Relaxed structures from a DFT study of CH3 adsorbed on bare Ir(111)

They can include metastable forms and reference structures, such as a clean host or a free molecule. Learned potentials proposed many of the starting structures, and made any amorphous part.

A slab (CH3Ir64), relaxed in r2SCAN+rVV10 with the first 32 atoms held:
68
Lattice="10.8437 0 0 -5.4218 9.3909 0 0 0 24" pbc="T T F"
Ir 0 1.565 5
Ir 2.711 1.565 5
Ir 5.422 1.565 5
Ir 8.133 1.565 5
Ir -1.355 3.913 5
Ir 1.355 3.913 5
Ir 4.066 3.913 5
Ir 6.777 3.913 5
Ir -2.711 6.261 5
Ir 0 6.261 5
Ir 2.711 6.261 5
Ir 5.422 6.261 5
Ir -4.066 8.608 5
Ir -1.355 8.608 5
Ir 1.355 8.608 5
Ir 4.066 8.608 5
Ir 1.355 0.783 7.213
Ir 4.066 0.783 7.213
Ir 6.777 0.783 7.213
Ir 9.488 0.783 7.213
Ir 0 3.13 7.213
Ir 2.711 3.13 7.213
Ir 5.422 3.13 7.213
Ir 8.133 3.13 7.213
Ir -1.355 5.478 7.213
Ir 1.355 5.478 7.213
Ir 4.066 5.478 7.213
Ir 6.777 5.478 7.213
Ir -2.711 7.826 7.213
Ir 0 7.826 7.213
Ir 2.711 7.826 7.213
Ir 5.422 7.826 7.213
Ir -1.347 2.35 9.392
Ir 1.358 2.35 9.393
Ir 4.071 2.345 9.391
Ir 6.783 2.345 9.39
Ir -2.7 4.695 9.391
Ir 0.006 4.707 9.41
Ir 2.711 4.695 9.391
Ir 5.427 4.693 9.391
Ir -4.056 7.04 9.394
Ir -1.34 7.034 9.412
Ir 1.349 7.033 9.41
Ir 4.066 7.04 9.393
Ir -5.417 9.388 9.39
Ir -2.704 9.383 9.395
Ir 0.005 9.382 9.391
Ir 2.713 9.382 9.392
Ir 0.003 1.562 11.564
Ir 2.714 1.563 11.564
Ir 5.427 1.565 11.562
Ir 8.139 1.562 11.565
Ir -1.363 3.901 11.559
Ir 1.371 3.899 11.56
Ir 4.071 3.91 11.563
Ir 6.78 3.909 11.562
Ir -2.724 6.253 11.561
Ir 2.732 6.254 11.56
Ir 5.425 6.259 11.563
Ir -4.065 8.608 11.564
Ir -1.356 8.624 11.56
Ir 1.362 8.621 11.559
Ir 4.071 8.607 11.564
Ir 0.006 6.257 11.677
C -0.018 6.273 13.789
H -0.896 6.815 14.142
H -0.051 5.246 14.155
H 0.885 6.763 14.155

A slab (CH3Ir64), relaxed in r2SCAN+rVV10 with the first 32 atoms held:
68
Lattice="10.8437 0 0 -5.4218 9.3909 0 0 0 24" pbc="T T F"
Ir 0 1.565 5
Ir 2.711 1.565 5
Ir 5.422 1.565 5
Ir 8.133 1.565 5
Ir -1.355 3.913 5
Ir 1.355 3.913 5
Ir 4.066 3.913 5
Ir 6.777 3.913 5
Ir -2.711 6.261 5
Ir 0 6.261 5
Ir 2.711 6.261 5
Ir 5.422 6.261 5
Ir -4.066 8.608 5
Ir -1.355 8.608 5
Ir 1.355 8.608 5
Ir 4.066 8.608 5
Ir 1.355 0.783 7.213
Ir 4.066 0.783 7.213
Ir 6.777 0.783 7.213
Ir 9.488 0.783 7.213
Ir 0 3.13 7.213
Ir 2.711 3.13 7.213
Ir 5.422 3.13 7.213
Ir 8.133 3.13 7.213
Ir -1.355 5.478 7.213
Ir 1.355 5.478 7.213
Ir 4.066 5.478 7.213
Ir 6.777 5.478 7.213
Ir -2.711 7.826 7.213
Ir 0 7.826 7.213
Ir 2.711 7.826 7.213
Ir 5.422 7.826 7.213
Ir -1.343 2.345 9.387
Ir 1.367 2.345 9.399
Ir 4.074 2.34 9.393
Ir 6.783 2.34 9.39
Ir -2.702 4.692 9.388
Ir 0.008 4.718 9.428
Ir 2.716 4.692 9.393
Ir 5.427 4.688 9.388
Ir -4.061 7.038 9.385
Ir 1.357 7.039 9.394
Ir 4.071 7.037 9.39
Ir -1.354 7.051 9.402
Ir -5.407 9.388 9.388
Ir -2.699 9.381 9.399
Ir -0.002 9.381 9.401
Ir 2.714 9.384 9.384
Ir -2.759 6.228 11.546
Ir 1.417 8.632 11.538
Ir 2.73 1.548 11.564
Ir 0.006 1.56 11.564
Ir 5.429 1.57 11.564
Ir 8.146 1.563 11.562
Ir -1.352 3.892 11.561
Ir 1.371 3.897 11.567
Ir 4.072 3.906 11.566
Ir 6.78 3.896 11.564
Ir -0.009 6.242 11.625
Ir 2.732 6.252 11.564
Ir 5.419 6.253 11.559
Ir -4.066 8.6 11.56
Ir 4.085 8.606 11.56
Ir -1.338 8.587 11.668
C -0.736 7.62 13.446
H -0.154 6.6 13.471
H -1.627 7.364 14.023
H -0.055 8.262 14.006

A slab (CH3Ir64), relaxed in rev-vdW-DF2 with the first 32 atoms held:
68
Lattice="10.9141 0 0 -5.4571 9.4519 0 0 0 24.156" pbc="T T F"
Ir 0 1.575 5.033
Ir 2.729 1.575 5.033
Ir 5.457 1.575 5.033
Ir 8.186 1.575 5.033
Ir -1.364 3.938 5.033
Ir 1.364 3.938 5.033
Ir 4.092 3.938 5.033
Ir 6.821 3.938 5.033
Ir -2.729 6.302 5.033
Ir 0 6.302 5.033
Ir 2.729 6.302 5.033
Ir 5.457 6.302 5.033
Ir -4.092 8.664 5.033
Ir -1.364 8.664 5.033
Ir 1.364 8.664 5.033
Ir 4.092 8.664 5.033
Ir 1.364 0.788 7.26
Ir 4.092 0.788 7.26
Ir 6.821 0.788 7.26
Ir 9.55 0.788 7.26
Ir 0 3.15 7.26
Ir 2.729 3.15 7.26
Ir 5.457 3.15 7.26
Ir 8.186 3.15 7.26
Ir -1.364 5.514 7.26
Ir 1.364 5.514 7.26
Ir 4.092 5.514 7.26
Ir 6.821 5.514 7.26
Ir -2.729 7.877 7.26
Ir 0 7.877 7.26
Ir 2.729 7.877 7.26
Ir 5.457 7.877 7.26
Ir -1.356 2.365 9.453
Ir 1.367 2.365 9.454
Ir 4.097 2.361 9.451
Ir 6.826 2.36 9.451
Ir -2.719 4.726 9.451
Ir 0.005 4.738 9.472
Ir 2.728 4.726 9.452
Ir 5.461 4.724 9.451
Ir -4.083 7.087 9.455
Ir -1.349 7.08 9.474
Ir 1.356 7.079 9.472
Ir 4.092 7.086 9.453
Ir -5.453 9.45 9.451
Ir -2.722 9.445 9.455
Ir 0.005 9.444 9.452
Ir 2.731 9.444 9.452
Ir 0.003 1.573 11.639
Ir 2.731 1.574 11.639
Ir 5.462 1.576 11.638
Ir 8.191 1.572 11.64
Ir -1.373 3.927 11.634
Ir 1.379 3.924 11.635
Ir 4.097 3.936 11.639
Ir 6.823 3.934 11.637
Ir -2.743 6.294 11.636
Ir 2.749 6.295 11.635
Ir 5.46 6.3 11.639
Ir -4.093 8.664 11.64
Ir -1.365 8.68 11.636
Ir 1.37 8.677 11.634
Ir 4.097 8.664 11.639
Ir 0.005 6.299 11.755
C -0.019 6.313 13.878
H -0.043 5.277 14.243
H 0.887 6.814 14.243
H -0.908 6.851 14.232

A slab (CH3Ir64), relaxed in vdW-DF2 with the first 32 atoms held:
68
Lattice="11.2731 0 0 -5.6365 9.7628 0 0 0 24.9504" pbc="T T F"
Ir 0 1.627 5.198
Ir 2.818 1.627 5.198
Ir 5.637 1.627 5.198
Ir 8.455 1.627 5.198
Ir -1.409 4.068 5.198
Ir 1.409 4.068 5.198
Ir 4.227 4.068 5.198
Ir 7.045 4.068 5.198
Ir -2.818 6.509 5.198
Ir 0 6.509 5.198
Ir 2.818 6.509 5.198
Ir 5.637 6.509 5.198
Ir -4.227 8.949 5.198
Ir -1.409 8.949 5.198
Ir 1.409 8.949 5.198
Ir 4.227 8.949 5.198
Ir 1.409 0.814 7.499
Ir 4.227 0.814 7.499
Ir 7.045 0.814 7.499
Ir 9.864 0.814 7.499
Ir 0 3.254 7.499
Ir 2.818 3.254 7.499
Ir 5.637 3.254 7.499
Ir 8.455 3.254 7.499
Ir -1.409 5.695 7.499
Ir 1.409 5.695 7.499
Ir 4.227 5.695 7.499
Ir 7.045 5.695 7.499
Ir -2.818 8.136 7.499
Ir 0 8.136 7.499
Ir 2.818 8.136 7.499
Ir 5.637 8.136 7.499
Ir 0.001 -0.001 9.756
Ir -1.403 2.447 9.758
Ir 1.407 2.446 9.76
Ir 4.228 2.44 9.756
Ir 7.047 2.44 9.756
Ir -2.809 4.884 9.757
Ir 0.003 4.901 9.781
Ir 2.813 4.885 9.757
Ir 5.638 4.881 9.756
Ir -4.219 7.322 9.761
Ir -1.393 7.313 9.782
Ir 1.393 7.31 9.781
Ir 4.221 7.321 9.759
Ir -2.814 9.756 9.761
Ir 0.002 9.753 9.757
Ir 2.816 9.755 9.758
Ir 0.001 1.625 12.02
Ir 2.818 1.626 12.02
Ir 5.639 1.629 12.018
Ir 8.461 1.624 12.022
Ir -1.421 4.058 12.015
Ir 1.424 4.053 12.016
Ir 4.232 4.065 12.02
Ir 7.045 4.064 12.018
Ir -2.837 6.502 12.016
Ir 2.838 6.503 12.016
Ir 5.636 6.509 12.02
Ir 4.229 8.95 12.02
Ir -4.231 8.951 12.021
Ir -1.412 8.968 12.017
Ir 1.412 8.966 12.014
Ir 0.003 6.507 12.202
C -0.015 6.518 14.369
H 0.099 5.495 14.724
H -0.962 6.931 14.713
H 0.812 7.132 14.722

A slab (CH3Ir64), relaxed in RPBE with the first 32 atoms held:
68
Lattice="10.9911 0 0 -5.4956 9.5186 0 0 0 24.3264" pbc="T T F"
Ir 0 1.586 5.068
Ir 2.748 1.586 5.068
Ir 5.496 1.586 5.068
Ir 8.244 1.586 5.068
Ir -1.373 3.966 5.068
Ir 1.373 3.966 5.068
Ir 4.121 3.966 5.068
Ir 6.869 3.966 5.068
Ir -2.748 6.346 5.068
Ir 0 6.346 5.068
Ir 2.748 6.346 5.068
Ir 5.496 6.346 5.068
Ir -4.121 8.725 5.068
Ir -1.373 8.725 5.068
Ir 1.373 8.725 5.068
Ir 4.121 8.725 5.068
Ir 1.373 0.794 7.311
Ir 4.121 0.794 7.311
Ir 6.869 0.794 7.311
Ir 9.617 0.794 7.311
Ir 0 3.173 7.311
Ir 2.748 3.173 7.311
Ir 5.496 3.173 7.311
Ir 8.244 3.173 7.311
Ir -1.373 5.553 7.311
Ir 1.373 5.553 7.311
Ir 4.121 5.553 7.311
Ir 6.869 5.553 7.311
Ir -2.748 7.932 7.311
Ir 0 7.932 7.311
Ir 2.748 7.932 7.311
Ir 5.496 7.932 7.311
Ir -1.366 2.383 9.516
Ir 1.376 2.383 9.518
Ir 4.126 2.377 9.514
Ir 6.874 2.377 9.514
Ir -2.737 4.76 9.515
Ir 0.005 4.774 9.537
Ir 2.747 4.76 9.515
Ir 5.5 4.757 9.514
Ir -4.111 7.136 9.519
Ir -1.357 7.129 9.539
Ir 1.364 7.128 9.537
Ir 4.12 7.136 9.517
Ir -5.491 9.516 9.514
Ir -2.741 9.511 9.519
Ir 0.005 9.509 9.515
Ir 2.749 9.51 9.516
Ir 0.002 1.583 11.717
Ir 2.749 1.585 11.717
Ir 5.5 1.587 11.715
Ir 8.248 1.583 11.718
Ir -1.383 3.954 11.711
Ir 1.389 3.951 11.713
Ir 4.126 3.963 11.717
Ir 6.871 3.962 11.715
Ir -2.763 6.338 11.713
Ir 2.768 6.34 11.713
Ir 5.498 6.345 11.716
Ir -4.123 8.726 11.718
Ir -1.375 8.742 11.713
Ir 1.379 8.739 11.711
Ir 4.126 8.725 11.717
Ir 0.005 6.343 11.866
C -0.014 6.353 14.007
H -0.036 5.32 14.373
H -0.901 6.889 14.365
H 0.891 6.854 14.374

A slab (Ir64), relaxed in RPBE with the first 32 atoms held:
64
Lattice="10.9911 0 0 -5.4956 9.5186 0 0 0 24.3264" pbc="T T F"
Ir 0 1.586 5.068
Ir 2.748 1.586 5.068
Ir 5.496 1.586 5.068
Ir 8.244 1.586 5.068
Ir -1.373 3.966 5.068
Ir 1.373 3.966 5.068
Ir 4.121 3.966 5.068
Ir 6.869 3.966 5.068
Ir -2.748 6.346 5.068
Ir 0 6.346 5.068
Ir 2.748 6.346 5.068
Ir 5.496 6.346 5.068
Ir -4.121 8.725 5.068
Ir -1.373 8.725 5.068
Ir 1.373 8.725 5.068
Ir 4.121 8.725 5.068
Ir 1.373 0.794 7.311
Ir 4.121 0.794 7.311
Ir 6.869 0.794 7.311
Ir 9.617 0.794 7.311
Ir 0 3.173 7.311
Ir 2.748 3.173 7.311
Ir 5.496 3.173 7.311
Ir 8.244 3.173 7.311
Ir -1.373 5.553 7.311
Ir 1.373 5.553 7.311
Ir 4.121 5.553 7.311
Ir 6.869 5.553 7.311
Ir -2.748 7.932 7.311
Ir 0 7.932 7.311
Ir 2.748 7.932 7.311
Ir 5.496 7.932 7.311
Ir -1.37 2.377 9.516
Ir 1.378 2.377 9.516
Ir 4.126 2.377 9.516
Ir 6.873 2.377 9.516
Ir -2.744 4.757 9.516
Ir 0.003 4.757 9.516
Ir 2.751 4.757 9.516
Ir 5.499 4.757 9.516
Ir -4.118 7.136 9.516
Ir -1.37 7.136 9.516
Ir 1.378 7.136 9.516
Ir 4.126 7.136 9.516
Ir -5.492 9.516 9.516
Ir -2.744 9.516 9.516
Ir 0.004 9.516 9.516
Ir 2.751 9.516 9.516
Ir 0.002 1.585 11.716
Ir 2.75 1.585 11.716
Ir 5.498 1.585 11.716
Ir 8.246 1.585 11.716
Ir -1.371 3.965 11.716
Ir 1.377 3.964 11.716
Ir 4.125 3.965 11.716
Ir 6.872 3.965 11.716
Ir -2.745 6.344 11.716
Ir 0.002 6.344 11.716
Ir 2.75 6.344 11.716
Ir 5.498 6.344 11.716
Ir -4.119 8.724 11.716
Ir -1.371 8.724 11.716
Ir 1.377 8.724 11.716
Ir 4.125 8.724 11.716
